Relaxed structures: C2/m CuAl(10-1) on Pmc21 AlGaN2(010) [wurtzite (10-10)]

2 cells of CuAl(10-1) on 5 of AlGaN2(010), with [010] along [201]; the film is strained by +1.0% and −0.6% in the plane and −0.1% along its normal. The learned potential PET-MAD placed the film on the substrate, for up to three pairs of terminations. DFT then relaxed up to 6 Å on each side of the interface, with the rest of the substrate held and the rest of the film rigid, and the same atoms of each slab alone.

The interface (80 Al, 40 Cu, 40 Ga and 80 N atoms), relaxed in r2SCAN+rVV10:
240
Lattice="-6.2829 5.0877 0 -3.1415 -10.1755 0 0 0 48" pbc="T T F"
N -3.141 -8.211 6.949
N -6.283 -3.123 6.949
N -3.141 -3.123 6.949
N -6.283 1.965 6.949
N -3.141 1.965 6.949
Ga -3.142 -10.006 7.162
Ga -6.283 -4.918 7.162
Ga -3.142 -4.918 7.162
Ga -6.283 0.17 7.162
Ga -3.142 0.17 7.162
Al -4.711 -7.644 7.711
Al -7.853 -2.557 7.711
Al -4.711 -2.557 7.711
Al -1.57 -2.557 7.711
Al -4.711 2.531 7.711
N -7.853 -5.753 7.817
N -4.712 -5.753 7.817
N -7.853 -0.666 7.817
N -4.712 -0.666 7.817
N -1.57 -0.666 7.817
N -4.713 -8.281 9.553
Al -7.854 -5.076 9.637
Al -4.712 -5.076 9.637
Al -1.571 -5.076 9.637
N -7.854 -3.193 9.553
N -4.713 -3.193 9.553
N -1.571 -3.193 9.553
Al -4.712 0.012 9.637
Al -1.571 0.012 9.637
N -4.713 1.895 9.553
Ga -3.142 -7.645 10.48
N -6.283 -5.677 10.462
N -3.142 -5.677 10.462
Ga -6.283 -2.557 10.48
Ga -3.142 -2.557 10.48
N -6.283 -0.589 10.462
N -3.142 -0.589 10.462
Ga -6.283 2.53 10.48
Ga -3.142 2.53 10.48
N -6.283 4.499 10.462
Ga -3.142 -10.173 12.32
N -3.142 -8.212 12.349
Ga -6.283 -5.086 12.32
Ga -3.142 -5.086 12.32
N -6.283 -3.124 12.349
N -3.142 -3.124 12.349
Ga -6.283 0.002 12.32
Ga -3.141 0.002 12.32
N -6.283 1.963 12.349
N -3.142 1.963 12.349
Al -4.712 -7.631 13.221
Al -7.854 -2.544 13.221
Al -4.712 -2.544 13.221
Al -1.571 -2.544 13.221
Al -4.712 2.544 13.221
N -7.854 -5.743 13.258
N -4.712 -5.743 13.258
N -7.854 -0.655 13.258
N -4.712 -0.655 13.258
N -1.571 -0.655 13.258
N -4.712 -8.287 14.986
Al -7.854 -5.088 15.023
Al -4.712 -5.088 15.023
Al -1.571 -5.088 15.023
N -7.854 -3.199 14.986
N -4.712 -3.199 14.986
N -1.571 -3.199 14.986
Al -4.712 0 15.023
Al -1.571 0 15.023
N -4.712 1.889 14.986
Ga -6.283 -7.629 15.925
Ga -3.141 -7.629 15.925
N -6.283 -5.668 15.895
N -3.141 -5.668 15.895
Ga -6.283 -2.542 15.925
Ga -3.142 -2.542 15.925
N -6.283 -0.58 15.895
N -3.142 -0.58 15.895
Ga -6.283 2.546 15.925
N -6.283 4.507 15.895
Ga -3.142 -10.173 17.755
N -3.142 -8.212 17.784
Ga -6.283 -5.086 17.755
Ga -3.142 -5.086 17.755
N -6.283 -3.124 17.784
N -3.142 -3.124 17.784
Ga -6.283 0.002 17.755
Ga -3.141 0.002 17.755
N -6.283 1.963 17.784
N -3.142 1.963 17.784
Al -4.712 -7.631 18.656
N -7.854 -5.743 18.693
N -4.712 -5.743 18.693
Al -7.854 -2.544 18.656
Al -4.712 -2.544 18.656
Al -1.571 -2.544 18.656
N -7.854 -0.655 18.693
N -4.712 -0.655 18.693
N -1.571 -0.655 18.693
Al -4.712 2.544 18.656
N -4.712 -8.287 20.421
N -7.854 -3.199 20.421
N -4.712 -3.199 20.421
N -1.571 -3.199 20.421
N -4.712 1.889 20.421
Al -7.854 -5.088 20.459
Al -4.712 -5.088 20.459
Al -1.571 -5.088 20.459
Al -4.712 0 20.459
Al -1.571 0 20.459
N -6.283 -5.668 21.331
N -3.141 -5.668 21.331
N -6.283 -0.58 21.331
N -3.142 -0.58 21.331
N -6.283 4.507 21.331
Ga -6.283 -7.629 21.36
Ga -3.141 -7.629 21.36
Ga -6.283 -2.542 21.36
Ga -3.142 -2.542 21.36
Ga -6.283 2.546 21.36
N -3.133 -8.218 23.221
Ga -6.281 -5.092 23.18
Ga -3.123 -5.089 23.179
N -6.292 -3.137 23.227
N -3.137 -3.129 23.207
Ga -6.297 -0.001 23.18
Ga -3.143 -0.003 23.203
Ga -0.011 0.005 23.18
N -6.284 1.955 23.194
N -3.133 1.957 23.223
Al -4.696 -7.647 24.112
N -4.692 -5.756 24.079
N -7.864 -5.746 24.087
Al -7.86 -2.556 24.128
Al -4.711 -2.551 24.08
Al -1.561 -2.538 24.067
N -7.851 -0.669 24.139
N -4.741 -0.669 24.096
N -1.564 -0.649 24.137
Al -4.719 2.537 24.069
Al -7.875 -5.106 25.843
Al -4.681 -5.112 25.822
N -4.679 -3.213 25.849
N -1.54 -3.234 25.8
N -4.753 1.845 25.815
N -4.673 -8.293 25.892
N -7.878 -3.206 25.932
Al -7.854 -0.036 25.912
Al -4.757 -0.046 25.866
Al -1.562 -0.005 25.939
N -6.273 -5.755 26.596
N -3.182 -0.595 26.661
N -3.159 -5.656 26.797
Ga -3.08 -2.515 26.792
Ga -3.173 2.425 26.805
Ga -6.275 2.486 26.815
N -6.243 4.462 26.776
Ga -6.248 -2.618 26.864
N -6.305 -0.649 26.867
Ga -3.167 -7.667 27.035
Al -6.205 -5.026 28.249
Cu -3.781 0.244 28.356
Al -3.142 -4.776 28.459
Al -6.41 -0.06 28.706
Al -6.047 4.644 28.655
Cu -1.426 -2.93 28.833
Al -2.819 2.145 29.396
Cu -3.544 -8.343 29.518
Al -3.566 -2.051 29.549
Cu -5.349 2.165 29.453
Cu -1.917 -0.28 29.73
Cu -5.067 -3.859 29.854
Cu -8.243 -1.299 29.976
Cu -7.128 -5.956 30.106
Al -7.519 -3.585 30.335
Al -4.415 -6.176 30.48
Cu -5.875 -1.645 30.683
Cu -2.665 -4.146 30.818
Al -4.265 0.242 30.871
Al -1.081 -2.16 31.092
Al -1.414 0.605 31.788
Al -4.702 2.825 31.825
Cu -2.907 -7.645 31.992
Cu -5.99 -4.976 31.993
Al -4.355 -2.983 32.242
Al -7.467 -0.473 32.29
Cu -3.624 -5.33 32.925
Al -8.256 -4.706 32.889
Cu -6.782 -2.763 32.962
Al -5.196 -7.158 33.054
Cu -2.033 -3.372 33.125
Cu -5.152 -0.811 33.054
Cu -3.534 1.12 33.198
Cu -6.679 3.705 33.279
Al -2.811 -1.148 33.889
Al -5.953 1.396 33.889
Cu -1.124 0.894 34.206
Cu -4.265 3.438 34.206
Al -2.616 -7.263 34.421
Al -5.758 -4.719 34.421
Al -2.983 -4.552 35.172
Al -6.125 -2.008 35.172
Cu -1.333 -2.532 35.386
Cu -4.475 0.012 35.386
Al -2.786 2.055 35.704
Al -5.927 4.599 35.704
Cu -2.069 -0.253 36.305
Cu -5.21 2.291 36.305
Cu -3.576 -8.441 36.442
Cu -6.718 -5.897 36.442
Cu -5.094 -3.924 36.618
Al -3.581 -2.085 36.552
Cu -8.236 -1.38 36.618
Al -6.723 0.459 36.552
Al -4.395 -6.251 37.278
Al -7.537 -3.707 37.278
Cu -2.71 -4.207 37.586
Cu -5.852 -1.664 37.586
Al -1.004 -2.136 37.793
Al -4.146 0.408 37.793
Al -1.359 0.629 38.481
Al -4.5 3.173 38.481
Cu -2.902 -7.614 38.713
Cu -6.044 -5.07 38.713
Al -4.377 -3.047 39.2
Al -7.518 -0.503 39.2
Cu -3.61 -5.298 39.799
Cu -1.975 -3.306 39.785
Cu -6.751 -2.754 39.799
Cu -5.116 -0.762 39.785
Cu -3.509 1.196 39.991
Cu -6.651 3.74 39.991
Al -5.122 -7.125 40.095
Al -8.264 -4.582 40.095
Al -2.748 -1.064 40.351
Al -5.889 1.48 40.351
Cu -4.248 -9.249 40.87
Cu -7.39 -6.705 40.87
Al -2.608 -7.252 41.126
Al -5.749 -4.708 41.126

The strained slab of C2/m CuAl(10-1) alone (40 Al and 40 Cu atoms), relaxed in r2SCAN+rVV10:
80
Lattice="-6.2829 5.0877 0 -3.1415 -10.1755 0 0 0 25.92" pbc="T T F"
Al -2.99 -4.654 6.572
Al -6.132 -2.11 6.572
Cu -1.343 -2.648 6.831
Cu -4.485 -0.104 6.831
Al -2.861 1.867 7.331
Al -6.002 4.411 7.331
Al -3.621 -2.242 7.586
Al -6.763 0.301 7.586
Cu -2.094 -0.381 7.739
Cu -5.235 2.163 7.739
Cu -3.624 -8.6 7.927
Cu -6.765 -6.056 7.927
Cu -5.126 -4.061 7.936
Cu -8.268 -1.517 7.936
Al -4.356 -6.311 8.522
Al -7.498 -3.767 8.522
Cu -2.697 -4.292 9.012
Cu -5.838 -1.748 9.012
Al -1.096 -2.342 9.232
Al -4.237 0.202 9.232
Al -1.458 0.394 9.941
Al -4.6 2.938 9.941
Cu -2.884 -7.697 10.146
Cu -6.025 -5.154 10.146
Al -4.351 -3.118 10.421
Al -7.492 -0.574 10.421
Cu -3.633 -5.423 11.134
Cu -6.775 -2.879 11.134
Al -5.153 -7.272 11.181
Al -8.294 -4.728 11.181
Cu -2.018 -3.464 11.293
Cu -5.159 -0.92 11.293
Cu -3.528 1.063 11.426
Cu -6.669 3.607 11.426
Al -2.794 -1.225 12.051
Al -5.936 1.319 12.051
Cu -1.107 0.817 12.368
Cu -4.248 3.361 12.368
Al -2.599 -7.34 12.584
Al -5.74 -4.796 12.584
Al -2.966 -4.629 13.335
Al -6.108 -2.085 13.335
Cu -1.316 -2.609 13.549
Cu -4.458 -0.065 13.549
Al -2.768 1.978 13.867
Al -5.91 4.522 13.867
Cu -2.051 -0.33 14.467
Cu -5.193 2.214 14.467
Cu -3.559 -8.517 14.604
Cu -6.701 -5.973 14.604
Al -3.564 -2.162 14.714
Al -6.706 0.382 14.714
Cu -5.077 -4.001 14.78
Cu -8.218 -1.457 14.78
Al -4.378 -6.328 15.44
Al -7.519 -3.784 15.44
Cu -2.693 -4.284 15.748
Cu -5.834 -1.74 15.748
Al -0.987 -2.213 15.955
Al -4.128 0.331 15.955
Al -1.341 0.552 16.643
Al -4.483 3.096 16.643
Cu -2.885 -7.691 16.875
Cu -6.027 -5.147 16.875
Al -4.36 -3.124 17.362
Al -7.501 -0.58 17.362
Cu -1.958 -3.383 17.947
Cu -5.099 -0.839 17.947
Cu -3.592 -5.375 17.961
Cu -6.734 -2.831 17.961
Cu -3.492 1.119 18.153
Cu -6.634 3.663 18.153
Al -5.105 -7.202 18.257
Al -8.247 -4.658 18.257
Al -2.731 -1.141 18.513
Al -5.872 1.403 18.513
Cu -1.089 0.85 19.032
Cu -4.231 3.394 19.032
Al -2.591 -7.328 19.288
Al -5.732 -4.785 19.288

The interface (80 Al, 40 Cu, 40 Ga and 80 N atoms), relaxed in r2SCAN+rVV10:
240
Lattice="-6.2829 5.0877 0 -3.1415 -10.1755 0 0 0 48" pbc="T T F"
N -3.141 -8.211 6.903
N -6.283 -3.123 6.903
N -3.141 -3.123 6.903
N -6.283 1.965 6.903
N -3.141 1.965 6.903
Ga -3.142 -10.006 7.116
Ga -6.283 -4.918 7.116
Ga -3.142 -4.918 7.116
Ga -6.283 0.17 7.116
Ga -3.142 0.17 7.116
Al -4.711 -7.644 7.665
Al -7.853 -2.557 7.665
Al -4.711 -2.557 7.665
Al -1.57 -2.557 7.665
Al -4.711 2.531 7.665
N -7.853 -5.753 7.771
N -4.712 -5.753 7.771
N -7.853 -0.666 7.771
N -4.712 -0.666 7.771
N -1.57 -0.666 7.771
N -4.713 -8.281 9.507
N -7.854 -3.193 9.507
N -4.713 -3.193 9.507
N -1.571 -3.193 9.507
N -4.713 1.895 9.507
Al -7.854 -5.076 9.591
Al -4.712 -5.076 9.591
Al -1.571 -5.076 9.591
Al -4.712 0.012 9.591
Al -1.571 0.012 9.591
Ga -3.142 -7.645 10.434
N -6.283 -5.677 10.416
N -3.142 -5.677 10.416
Ga -6.283 -2.557 10.434
Ga -3.142 -2.557 10.434
N -6.283 -0.589 10.416
N -3.142 -0.589 10.416
Ga -6.283 2.53 10.434
Ga -3.142 2.53 10.434
N -6.283 4.499 10.416
Ga -3.142 -10.173 12.274
N -3.142 -8.212 12.303
Ga -6.283 -5.086 12.274
Ga -3.142 -5.086 12.274
N -6.283 -3.124 12.303
N -3.142 -3.124 12.303
Ga -6.283 0.002 12.274
Ga -3.141 0.002 12.274
N -6.283 1.963 12.303
N -3.142 1.963 12.303
Al -4.712 -7.631 13.175
N -7.854 -5.743 13.213
N -4.712 -5.743 13.213
Al -7.854 -2.544 13.175
Al -4.712 -2.544 13.175
Al -1.571 -2.544 13.175
N -7.854 -0.655 13.213
N -4.712 -0.655 13.213
N -1.571 -0.655 13.213
Al -4.712 2.544 13.175
N -4.712 -8.287 14.94
N -7.854 -3.199 14.94
N -4.712 -3.199 14.94
N -1.571 -3.199 14.94
N -4.712 1.889 14.94
Al -7.854 -5.088 14.978
Al -4.712 -5.088 14.978
Al -1.571 -5.088 14.978
Al -4.712 0 14.978
Al -1.571 0 14.978
N -6.283 -5.668 15.85
N -3.141 -5.668 15.85
N -6.283 -0.58 15.85
N -3.142 -0.58 15.85
N -6.283 4.507 15.85
Ga -6.283 -7.629 15.879
Ga -3.141 -7.629 15.879
Ga -6.283 -2.542 15.879
Ga -3.142 -2.542 15.879
Ga -6.283 2.546 15.879
Ga -3.142 -10.173 17.709
N -3.142 -8.212 17.738
Ga -6.283 -5.086 17.709
Ga -3.142 -5.086 17.709
N -6.283 -3.124 17.738
N -3.142 -3.124 17.738
Ga -6.283 0.002 17.709
Ga -3.141 0.002 17.709
N -6.283 1.963 17.738
N -3.142 1.963 17.738
Al -4.712 -7.631 18.61
N -7.854 -5.743 18.648
N -4.712 -5.743 18.648
Al -7.854 -2.544 18.61
Al -4.712 -2.544 18.61
Al -1.571 -2.544 18.61
N -7.854 -0.655 18.648
N -4.712 -0.655 18.648
N -1.571 -0.655 18.648
Al -4.712 2.544 18.61
N -4.712 -8.287 20.375
Al -7.854 -5.088 20.413
Al -4.712 -5.088 20.413
Al -1.571 -5.088 20.413
N -7.854 -3.199 20.375
N -4.712 -3.199 20.375
N -1.571 -3.199 20.375
Al -4.712 0 20.413
Al -1.571 0 20.413
N -4.712 1.889 20.375
Ga -6.283 -7.629 21.314
Ga -3.141 -7.629 21.314
N -6.283 -5.668 21.285
N -3.141 -5.668 21.285
Ga -6.283 -2.542 21.314
Ga -3.142 -2.542 21.314
N -6.283 -0.58 21.285
N -3.142 -0.58 21.285
Ga -6.283 2.546 21.314
N -6.283 4.507 21.285
Ga -6.279 -5.08 23.138
Ga -3.149 -5.098 23.147
Ga -6.273 0.001 23.139
Ga -3.157 0.003 23.128
Ga -0.009 0.004 23.143
N -3.146 -8.213 23.192
N -6.29 -3.126 23.171
N -3.155 -3.138 23.17
N -6.29 1.963 23.172
N -3.139 1.959 23.153
Al -4.724 -2.552 24.049
Al -1.591 -2.552 24.034
N -7.838 -0.657 24.048
Al -4.704 2.553 24.01
Al -4.727 -7.626 24.051
N -7.852 -5.733 24.069
N -4.725 -5.742 24.088
Al -7.848 -2.542 24.07
N -4.706 -0.661 24.089
N -1.597 -0.662 24.058
N -4.685 1.87 25.747
N -4.782 -8.304 25.824
Al -7.841 -5.064 25.827
N -4.745 -3.218 25.811
N -1.598 -3.224 25.813
Al -7.855 -0.044 25.817
Al -1.646 -0.017 25.812
Al -4.7 -5.109 25.882
N -7.827 -3.186 25.861
Al -4.691 -0.022 25.864
N -3.113 -5.746 26.621
N -6.322 4.498 26.601
N -6.3 -5.644 26.746
N -6.272 -0.548 26.736
Ga -6.283 2.521 26.677
Ga -3.173 -7.683 26.789
Ga -3.188 -2.681 26.801
N -3.143 -0.645 26.795
Ga -3.175 2.569 26.782
Ga -6.27 -2.546 26.914
Al -0.262 -0.039 28.339
Al -6.417 0.382 28.388
Cu -2.476 -5.737 28.516
Al -6.325 -5.273 28.614
Al -3.205 -0.882 28.68
Cu -4.84 -3.151 28.948
Al -4.967 2.617 28.854
Al -3.486 -7.833 29.41
Al -2.544 -3.584 29.628
Cu -7.233 -3.083 29.739
Cu -5.904 -7.457 30.009
Cu -4.313 -5.481 30.012
Cu -1.02 -1.734 30.119
Cu -8.381 -5.224 30.232
Cu -4.328 0.66 30.192
Al -5.751 -1.292 30.312
Al -1.826 0.497 30.78
Cu -6.733 0.895 31.034
Al -2.114 -6.08 31.127
Cu -3.457 -1.587 31.171
Al -5.092 2.775 31.308
Al -5.005 -3.656 31.436
Al -7.82 -3.668 32.117
Al -4.79 -6.323 32.17
Cu -3.214 1.831 32.426
Cu -6.426 4.491 32.395
Al -1.792 -2.753 32.558
Al -4.944 -0.14 32.684
Cu -2.516 -0.453 33.356
Cu -7.329 0.132 33.426
Al -4.148 -8.735 33.494
Cu -2.625 -6.888 33.519
Al -7.313 -6.195 33.505
Cu -4.137 -2.394 33.498
Cu -5.718 2.1 33.49
Cu -5.785 -4.358 33.643
Al -3.377 -4.621 34.292
Al -6.518 -2.077 34.292
Cu -5.064 -6.663 34.609
Cu -8.206 -4.119 34.609
Al -0.43 -1.05 34.825
Al -3.572 1.494 34.825
Al -3.205 -1.216 35.576
Al -6.346 1.327 35.576
Cu -4.855 -3.237 35.79
Cu -7.996 -0.693 35.79
Al -3.402 -7.824 36.108
Al -6.544 -5.28 36.108
Cu -4.121 -5.519 36.688
Cu -7.263 -2.975 36.688
Cu -5.764 -7.514 36.857
Cu -8.905 -4.971 36.857
Al -2.607 -3.686 36.941
Al -5.749 -1.142 36.941
Cu -1.079 -1.828 37.064
Cu -4.22 0.716 37.064
Al -1.769 0.511 37.732
Al -4.911 3.055 37.732
Cu -3.513 -1.605 37.913
Cu -6.654 0.938 37.913
Al -2.05 -6.186 38.194
Al -5.191 -3.642 38.194
Al -4.836 -6.41 38.849
Al -7.977 -3.866 38.849
Cu -3.274 1.859 39.324
Cu -6.416 4.403 39.324
Al -1.795 -2.707 39.554
Al -4.936 -0.163 39.554
Cu -2.567 -0.462 39.92
Cu -5.708 2.082 39.92
Cu -4.188 -2.438 40.15
Cu -7.329 0.106 40.15
Cu -2.664 -6.955 40.391
Cu -5.806 -4.411 40.391
Al -4.216 -8.837 40.507
Al -7.357 -6.293 40.507
Al -3.412 -4.678 40.678
Al -6.553 -2.134 40.678
Cu -5.005 -6.616 41.205
Cu -8.146 -4.072 41.205

The strained slab of C2/m CuAl(10-1) alone (40 Al and 40 Cu atoms), relaxed in r2SCAN+rVV10:
80
Lattice="-6.2829 5.0877 0 -3.1415 -10.1755 0 0 0 26.88" pbc="T T F"
Al -0.91 -0.266 6.884
Al -4.898 3.207 7.112
Al -3.281 -1.219 7.431
Al -6.508 1.228 7.42
Cu -1.794 -5.813 7.733
Cu -4.873 -3.196 7.754
Al -3.418 -7.808 8.107
Al -6.454 -5.13 8.072
Al -5.771 -1.092 8.523
Al -2.637 -3.656 8.55
Cu -4.141 -5.528 8.689
Cu -7.287 -2.938 8.706
Cu -5.838 -7.428 8.759
Cu -8.855 -4.952 8.842
Cu -4.299 0.786 8.848
Cu -1.079 -1.844 8.943
Al -1.899 0.461 9.492
Al -5.017 2.982 9.755
Cu -3.525 -1.564 9.924
Cu -6.694 0.958 9.943
Al -2.039 -6.089 10.149
Al -5.151 -3.536 10.146
Al -4.833 -6.298 10.848
Al -7.939 -3.753 10.866
Cu -0.223 -0.67 11.127
Cu -3.318 1.827 11.093
Al -1.889 -2.757 11.383
Al -5.033 -0.209 11.357
Cu -2.61 -0.439 12.085
Cu -5.744 2.095 12.105
Al -4.226 -8.759 12.163
Al -7.361 -6.225 12.208
Cu -4.217 -2.4 12.22
Cu -7.362 0.133 12.23
Cu -5.838 -4.377 12.344
Cu -2.702 -6.925 12.352
Al -3.433 -4.633 12.994
Al -6.575 -2.089 12.994
Cu -5.121 -6.675 13.312
Cu -8.262 -4.131 13.312
Al -0.487 -1.062 13.527
Al -3.629 1.482 13.527
Al -3.261 -1.229 14.278
Al -6.403 1.315 14.278
Cu -4.912 -3.249 14.492
Cu -8.053 -0.705 14.492
Al -3.459 -7.836 14.81
Al -6.601 -5.292 14.81
Cu -4.178 -5.53 15.39
Cu -7.32 -2.987 15.39
Cu -5.82 -7.527 15.56
Cu -8.962 -4.983 15.56
Al -2.664 -3.698 15.643
Al -5.805 -1.154 15.643
Cu -1.136 -1.84 15.766
Cu -4.277 0.703 15.766
Al -1.826 0.499 16.435
Al -4.968 3.043 16.435
Cu -3.57 -1.617 16.615
Cu -6.711 0.926 16.615
Al -2.107 -6.198 16.896
Al -5.248 -3.654 16.896
Al -4.892 -6.422 17.551
Al -8.034 -3.878 17.551
Cu -3.331 1.847 18.026
Cu -6.473 4.391 18.026
Al -1.851 -2.719 18.257
Al -4.993 -0.175 18.257
Cu -2.623 -0.474 18.623
Cu -5.765 2.07 18.623
Cu -4.245 -2.45 18.853
Cu -7.386 0.094 18.853
Cu -2.721 -6.967 19.094
Cu -5.863 -4.423 19.094
Al -4.273 -8.849 19.21
Al -7.414 -6.305 19.21
Al -3.469 -4.69 19.38
Al -6.61 -2.146 19.38
Cu -5.062 -6.628 19.907
Cu -8.203 -4.084 19.907

The interface (80 Al, 40 Cu, 40 Ga and 80 N atoms), relaxed in r2SCAN+rVV10:
240
Lattice="-6.2829 5.0877 0 -3.1415 -10.1755 0 0 0 48" pbc="T T F"
N -3.141 -8.211 6.924
N -6.283 -3.123 6.924
N -3.141 -3.123 6.924
N -6.283 1.965 6.924
N -3.141 1.965 6.924
Ga -3.142 -10.006 7.138
Ga -6.283 -4.918 7.138
Ga -3.142 -4.918 7.138
Ga -6.283 0.17 7.138
Ga -3.142 0.17 7.138
Al -4.711 -7.644 7.686
Al -7.853 -2.557 7.686
Al -4.711 -2.557 7.686
Al -1.57 -2.557 7.686
Al -4.711 2.531 7.686
N -7.853 -5.753 7.793
N -4.712 -5.753 7.793
N -7.853 -0.666 7.793
N -4.712 -0.666 7.793
N -1.57 -0.666 7.793
N -4.713 -8.281 9.528
N -7.854 -3.193 9.528
N -4.713 -3.193 9.528
N -1.571 -3.193 9.528
N -4.713 1.895 9.528
Al -7.854 -5.076 9.612
Al -4.712 -5.076 9.612
Al -1.571 -5.076 9.612
Al -4.712 0.012 9.612
Al -1.571 0.012 9.612
N -6.283 -5.677 10.438
N -3.142 -5.677 10.438
N -6.283 -0.589 10.438
N -3.142 -0.589 10.438
N -6.283 4.499 10.438
Ga -3.142 -7.645 10.456
Ga -6.283 -2.557 10.456
Ga -3.142 -2.557 10.456
Ga -6.283 2.53 10.456
Ga -3.142 2.53 10.456
Ga -3.142 -10.173 12.295
N -3.142 -8.212 12.325
Ga -6.283 -5.086 12.295
Ga -3.142 -5.086 12.295
N -6.283 -3.124 12.325
N -3.142 -3.124 12.325
Ga -6.283 0.002 12.295
Ga -3.141 0.002 12.295
N -6.283 1.963 12.325
N -3.142 1.963 12.325
Al -4.712 -7.631 13.197
N -7.854 -5.743 13.234
N -4.712 -5.743 13.234
Al -7.854 -2.544 13.197
Al -4.712 -2.544 13.197
Al -1.571 -2.544 13.197
N -7.854 -0.655 13.234
N -4.712 -0.655 13.234
N -1.571 -0.655 13.234
Al -4.712 2.544 13.197
N -4.712 -8.287 14.962
Al -7.854 -5.088 14.999
Al -4.712 -5.088 14.999
Al -1.571 -5.088 14.999
N -7.854 -3.199 14.962
N -4.712 -3.199 14.962
N -1.571 -3.199 14.962
Al -4.712 0 14.999
Al -1.571 0 14.999
N -4.712 1.889 14.962
Ga -6.283 -7.629 15.9
Ga -3.141 -7.629 15.9
N -6.283 -5.668 15.871
N -3.141 -5.668 15.871
Ga -6.283 -2.542 15.9
Ga -3.142 -2.542 15.9
N -6.283 -0.58 15.871
N -3.142 -0.58 15.871
Ga -6.283 2.546 15.9
N -6.283 4.507 15.871
Ga -3.142 -10.173 17.731
Ga -6.283 -5.086 17.731
Ga -3.142 -5.086 17.731
Ga -6.283 0.002 17.731
Ga -3.141 0.002 17.731
N -3.142 -8.212 17.76
N -6.283 -3.124 17.76
N -3.142 -3.124 17.76
N -6.283 1.963 17.76
N -3.142 1.963 17.76
Al -4.712 -7.631 18.632
Al -7.854 -2.544 18.632
Al -4.712 -2.544 18.632
Al -1.571 -2.544 18.632
Al -4.712 2.544 18.632
N -7.854 -5.743 18.669
N -4.712 -5.743 18.669
N -7.854 -0.655 18.669
N -4.712 -0.655 18.669
N -1.571 -0.655 18.669
N -4.712 -8.287 20.397
Al -7.854 -5.088 20.434
Al -4.712 -5.088 20.434
Al -1.571 -5.088 20.434
N -7.854 -3.199 20.397
N -4.712 -3.199 20.397
N -1.571 -3.199 20.397
Al -4.712 0 20.434
Al -1.571 0 20.434
N -4.712 1.889 20.397
Ga -6.283 -7.629 21.335
Ga -3.141 -7.629 21.335
N -6.283 -5.668 21.306
N -3.141 -5.668 21.306
Ga -6.283 -2.542 21.335
Ga -3.142 -2.542 21.335
N -6.283 -0.58 21.306
N -3.142 -0.58 21.306
Ga -6.283 2.546 21.335
N -6.283 4.507 21.306
Ga -6.258 0.012 23.145
N -3.135 -8.217 23.182
Ga -6.269 -5.093 23.162
Ga -3.123 -5.087 23.165
N -6.26 -3.133 23.172
N -3.118 -3.124 23.191
Ga -3.119 -0.006 23.176
N -6.27 1.964 23.196
N -3.137 1.95 23.197
Ga -6.279 5.084 23.166
Al -7.832 -2.538 24.01
Al -4.693 -2.54 24.047
Al -4.709 -7.637 24.055
N -7.848 -5.76 24.07
N -4.696 -5.753 24.074
Al -1.555 -2.532 24.071
N -7.809 -0.647 24.073
N -4.705 -0.649 24.091
N -1.552 -0.649 24.128
Al -4.7 2.538 24.077
N -7.825 -3.26 25.736
N -4.705 -8.313 25.828
Al -7.845 -5.136 25.841
N -4.684 -3.237 25.791
Al -7.784 0.013 25.843
Al -4.667 -5.127 25.86
N -1.54 -3.186 25.858
Al -4.695 -0.005 25.867
Al -1.558 -0.018 25.944
N -4.718 1.893 25.884
Ga -3.099 -7.67 26.617
N -3.062 -5.759 26.566
N -6.267 -5.722 26.653
Ga -6.302 -2.619 26.697
N -3.158 -0.581 26.72
Ga -3.134 -2.521 26.832
N -6.24 -0.624 26.775
Ga -6.279 2.624 26.765
N -6.242 4.524 26.787
Ga -3.099 2.483 26.867
Cu -2.12 -6.083 28.28
Cu -3.462 0.386 28.438
Al -6.425 -5.356 28.48
Cu -4.797 -3.227 28.53
Al -5.794 -0.849 28.655
Cu -8.919 -5.203 28.858
Cu -7.155 -3.068 29.125
Al -2.563 -3.784 29.173
Cu -5.697 -7.638 29.316
Cu -4.183 -5.579 29.346
Al -3.319 -7.966 29.387
Cu -0.973 -2.008 29.429
Al -4.875 2.738 29.891
Cu -3.512 -1.649 30.142
Al -1.807 0.206 30.138
Cu -6.571 0.887 30.231
Al -8.012 -1.092 30.628
Al -5.09 -3.659 30.754
Al -7.811 -3.983 31.264
Al -4.761 -6.482 31.387
Cu -3.276 1.674 31.546
Cu -6.31 4.228 31.484
Al -4.955 -0.354 31.641
Al -1.844 -2.883 31.743
Cu -5.671 1.931 32.449
Cu -2.521 -0.584 32.5
Al -4.104 -8.93 32.577
Al -7.274 -6.405 32.589
Cu -4.123 -2.495 32.675
Cu -7.257 0.012 32.659
Cu -2.6 -7.07 32.773
Cu -5.76 -4.563 32.846
Al -3.323 -4.75 33.387
Al -6.476 -2.232 33.398
Cu -5.022 -6.826 33.744
Cu -8.164 -4.282 33.744
Al -0.389 -1.213 33.959
Al -3.53 1.331 33.959
Al -3.163 -1.38 34.71
Al -6.304 1.164 34.71
Cu -4.813 -3.4 34.925
Cu -7.955 -0.856 34.925
Al -3.361 -7.987 35.242
Al -6.502 -5.443 35.242
Cu -4.073 -5.682 35.92
Cu -7.215 -3.139 35.92
Cu -5.705 -7.659 35.998
Cu -8.846 -5.115 35.998
Al -2.567 -3.851 36.038
Al -5.709 -1.307 36.038
Cu -1.051 -2.007 36.179
Cu -4.192 0.537 36.179
Al -1.735 0.338 36.802
Al -4.877 2.882 36.802
Cu -3.482 -1.782 37.086
Cu -6.624 0.762 37.086
Al -1.994 -6.334 37.366
Al -5.135 -3.79 37.366
Al -4.774 -6.549 38.069
Al -7.916 -4.005 38.069
Cu -3.236 1.693 38.303
Cu -6.378 4.237 38.303
Al -1.804 -2.931 38.678
Al -4.945 -0.387 38.678
Cu -2.507 -0.602 39.073
Cu -5.649 1.942 39.073
Cu -4.176 -2.636 39.416
Cu -7.318 -0.092 39.416
Cu -2.648 -7.146 39.556
Cu -5.79 -4.602 39.556
Al -4.177 -9.005 39.69
Al -7.318 -6.461 39.69
Al -3.399 -4.871 40.029
Al -6.54 -2.327 40.029
Cu -5.064 -6.895 40.45
Cu -8.205 -4.352 40.45
Al -0.428 -1.296 40.793
Al -3.57 1.248 40.793
Al -3.125 -1.442 41.272
Al -6.266 1.102 41.272
